Relaxed structures: Fm-3m NaBr(100) on R-3m RbDyS2(0001)

5 cells of NaBr(100) on 6 of RbDyS2(0001), with [011] along [11-20]; the film is strained by +0.8% and −3.0% in the plane and +0.6% along its normal. The learned potential PET-MAD placed the film on the substrate, for up to three pairs of terminations. DFT then relaxed up to 6 Å on each side of the interface, with the rest of the substrate held and the rest of the film rigid, and the same atoms of each slab alone.

The interface (35 Br, 18 Dy, 35 Na, 18 Rb and 36 S atoms), relaxed in r2SCAN+rVV10:
142
Lattice="-2.0206 3.4999 0 -18.1858 -10.4996 0 0 0 57.6" pbc="T T F"
Rb -16.191 -7.015 7.224
Rb -10.129 -3.515 7.224
Rb -4.067 -0.015 7.224
S -18.183 -8.162 9.298
S -14.155 -8.171 9.273
S -12.121 -4.662 9.298
S -8.094 -4.671 9.273
S -6.06 -1.163 9.298
S -2.032 -1.171 9.273
Dy -14.133 -5.827 10.735
Dy -8.071 -2.327 10.735
Dy -2.009 1.172 10.735
Dy -16.188 -9.344 10.776
Dy -10.126 -5.844 10.776
Dy -4.064 -2.344 10.776
S -16.154 -6.99 12.243
S -12.141 -7.006 12.242
S -10.092 -3.49 12.243
S -6.079 -3.507 12.242
S -4.03 0.01 12.243
S -0.017 -0.007 12.242
Rb -18.186 -8.166 14.553
Rb -14.144 -8.166 14.553
Rb -12.124 -4.666 14.553
Rb -8.083 -4.666 14.553
Rb -6.062 -1.167 14.553
Rb -2.021 -1.167 14.553
S -16.165 -9.333 16.886
S -14.144 -5.833 16.886
S -10.103 -5.833 16.886
S -8.083 -2.333 16.886
S -4.041 -2.333 16.886
S -2.021 1.167 16.886
Dy -16.165 -7 18.357
Dy -12.124 -7 18.357
Dy -10.103 -3.5 18.357
Dy -6.062 -3.5 18.357
Dy -4.041 0 18.357
Dy 0 0 18.357
S -18.186 -8.166 19.828
S -14.144 -8.166 19.828
S -12.124 -4.666 19.828
S -8.083 -4.666 19.828
S -6.062 -1.167 19.828
S -2.021 -1.167 19.828
Rb -16.165 -9.333 22.162
Rb -14.144 -5.833 22.162
Rb -10.103 -5.833 22.162
Rb -8.083 -2.333 22.162
Rb -4.041 -2.333 22.162
Rb -2.021 1.167 22.162
S -16.173 -7.004 24.48
S -12.116 -6.995 24.484
S -10.108 -3.503 24.5
S -8.077 0.003 24.503
S -4.065 -0.014 24.488
S 0.001 0 24.464
Dy -18.215 -8.183 25.949
Dy -14.13 -8.158 25.94
Dy -4.027 2.341 25.936
Dy -12.149 -4.681 25.974
Dy -8.067 -4.658 25.962
Dy -6.085 -1.18 25.99
S -16.182 -9.342 27.404
S -14.152 -5.837 27.429
S -10.111 -5.837 27.426
S -6.06 1.167 27.445
S -2.021 1.166 27.404
S -8.084 -2.335 27.463
Rb -16.187 -7.012 29.392
Rb -10.123 -3.51 29.433
Rb -4.006 0.019 29.43
Na -7.141 -1.78 32.186
Br -15.229 -8.785 32.445
Br -7.996 -4.607 32.417
Br -4.271 -2.456 32.399
Na -18.135 -8.127 32.549
Br -11.547 -6.658 32.531
Na -14.337 -5.935 32.529
Br -0.73 -0.411 32.527
Na -10.808 -3.897 32.769
Na -3.494 0.327 32.78
Na -7.926 -4.568 35.449
Na -4.36 -2.509 35.437
Br -7.151 -1.788 35.392
Na -15.232 -8.786 35.453
Br -18.062 -8.086 35.483
Na -11.601 -6.69 35.489
Br -14.428 -5.989 35.476
Na -0.684 -0.386 35.496
Br -10.773 -3.879 35.571
Br -3.532 0.302 35.574
Br -15.235 -8.788 38.454
Na -18.064 -8.088 38.454
Br -11.598 -6.688 38.454
Na -14.427 -5.988 38.454
Br -7.961 -4.588 38.454
Na -10.79 -3.888 38.454
Br -4.323 -2.488 38.454
Na -7.152 -1.788 38.454
Br -0.686 -0.388 38.454
Na -3.515 0.312 38.454
Na -15.235 -8.788 41.417
Br -18.064 -8.088 41.417
Na -11.598 -6.688 41.417
Br -14.427 -5.988 41.417
Na -7.961 -4.588 41.417
Br -10.79 -3.888 41.417
Na -4.323 -2.488 41.417
Br -7.152 -1.788 41.417
Na -0.686 -0.388 41.417
Br -3.515 0.312 41.417
Br -15.235 -8.788 44.38
Na -18.064 -8.088 44.38
Br -11.598 -6.688 44.38
Na -14.427 -5.988 44.38
Br -7.961 -4.588 44.38
Na -10.79 -3.888 44.38
Br -4.323 -2.488 44.38
Na -7.152 -1.788 44.38
Br -0.686 -0.388 44.38
Na -3.515 0.312 44.38
Br -18.06 -8.091 47.325
Br -14.423 -5.991 47.325
Br -10.786 -3.891 47.325
Br -7.149 -1.791 47.325
Br -3.512 0.309 47.325
Na -15.223 -8.785 47.362
Na -11.586 -6.685 47.362
Na -7.949 -4.585 47.362
Na -4.312 -2.485 47.362
Na -0.675 -0.386 47.362
Na -18.057 -8.09 50.232
Na -14.419 -5.99 50.232
Na -10.782 -3.89 50.232
Na -7.145 -1.79 50.232
Na -3.508 0.31 50.232
Br -15.229 -8.793 50.37
Br -11.592 -6.693 50.37
Br -7.955 -4.593 50.37
Br -4.317 -2.493 50.37
Br -0.68 -0.393 50.37

The strained slab of Fm-3m NaBr(100) alone (35 Br and 35 Na atoms), relaxed in r2SCAN+rVV10:
70
Lattice="-2.0206 3.4999 0 -18.1858 -10.4996 0 0 0 32" pbc="T T F"
Br -17.257 -5.315 7.05
Br -13.623 -3.211 7.055
Br -9.985 -1.109 7.052
Br -6.349 0.991 7.054
Br -2.711 3.088 7.055
Na -18.06 -8.11 7.191
Na -14.426 -6.008 7.19
Na -10.784 -3.907 7.194
Na -7.151 -1.808 7.191
Na -3.517 0.293 7.191
Na -17.261 -5.311 10.047
Na -13.626 -3.211 10.046
Na -9.989 -1.107 10.05
Na -6.351 0.991 10.05
Na -2.719 3.091 10.047
Br -18.069 -8.116 10.092
Br -14.436 -6.013 10.092
Br -10.799 -3.91 10.089
Br -7.165 -1.809 10.092
Br -3.527 0.29 10.093
Na -18.077 -8.108 13.034
Na -14.44 -6.008 13.034
Br -17.268 -5.308 13.034
Na -10.802 -3.908 13.034
Br -13.631 -3.208 13.034
Na -7.165 -1.808 13.034
Br -9.994 -1.108 13.034
Na -3.528 0.292 13.034
Br -6.357 0.992 13.034
Br -2.72 3.092 13.034
Br -18.077 -8.108 15.997
Br -14.44 -6.008 15.997
Na -17.268 -5.308 15.997
Br -10.802 -3.908 15.997
Na -13.631 -3.208 15.997
Br -7.165 -1.808 15.997
Na -9.994 -1.108 15.997
Br -3.528 0.292 15.997
Na -6.357 0.992 15.997
Na -2.72 3.092 15.997
Na -18.077 -8.108 18.96
Na -14.44 -6.008 18.96
Br -17.268 -5.308 18.96
Na -10.802 -3.908 18.96
Br -13.631 -3.208 18.96
Na -7.165 -1.808 18.96
Br -9.994 -1.108 18.96
Na -3.528 0.292 18.96
Br -6.357 0.992 18.96
Br -2.72 3.092 18.96
Br -18.073 -8.11 21.904
Br -14.436 -6.01 21.904
Na -17.257 -5.305 21.942
Br -10.799 -3.91 21.904
Na -13.62 -3.205 21.942
Br -7.162 -1.81 21.904
Na -9.983 -1.105 21.942
Br -3.524 0.29 21.904
Na -6.345 0.995 21.942
Na -2.708 3.095 21.942
Na -18.07 -8.109 24.812
Na -14.432 -6.01 24.812
Na -10.795 -3.91 24.812
Na -7.158 -1.81 24.812
Na -3.521 0.29 24.812
Br -17.262 -5.312 24.95
Br -13.625 -3.212 24.95
Br -9.988 -1.112 24.95
Br -6.351 0.988 24.95
Br -2.714 3.087 24.95
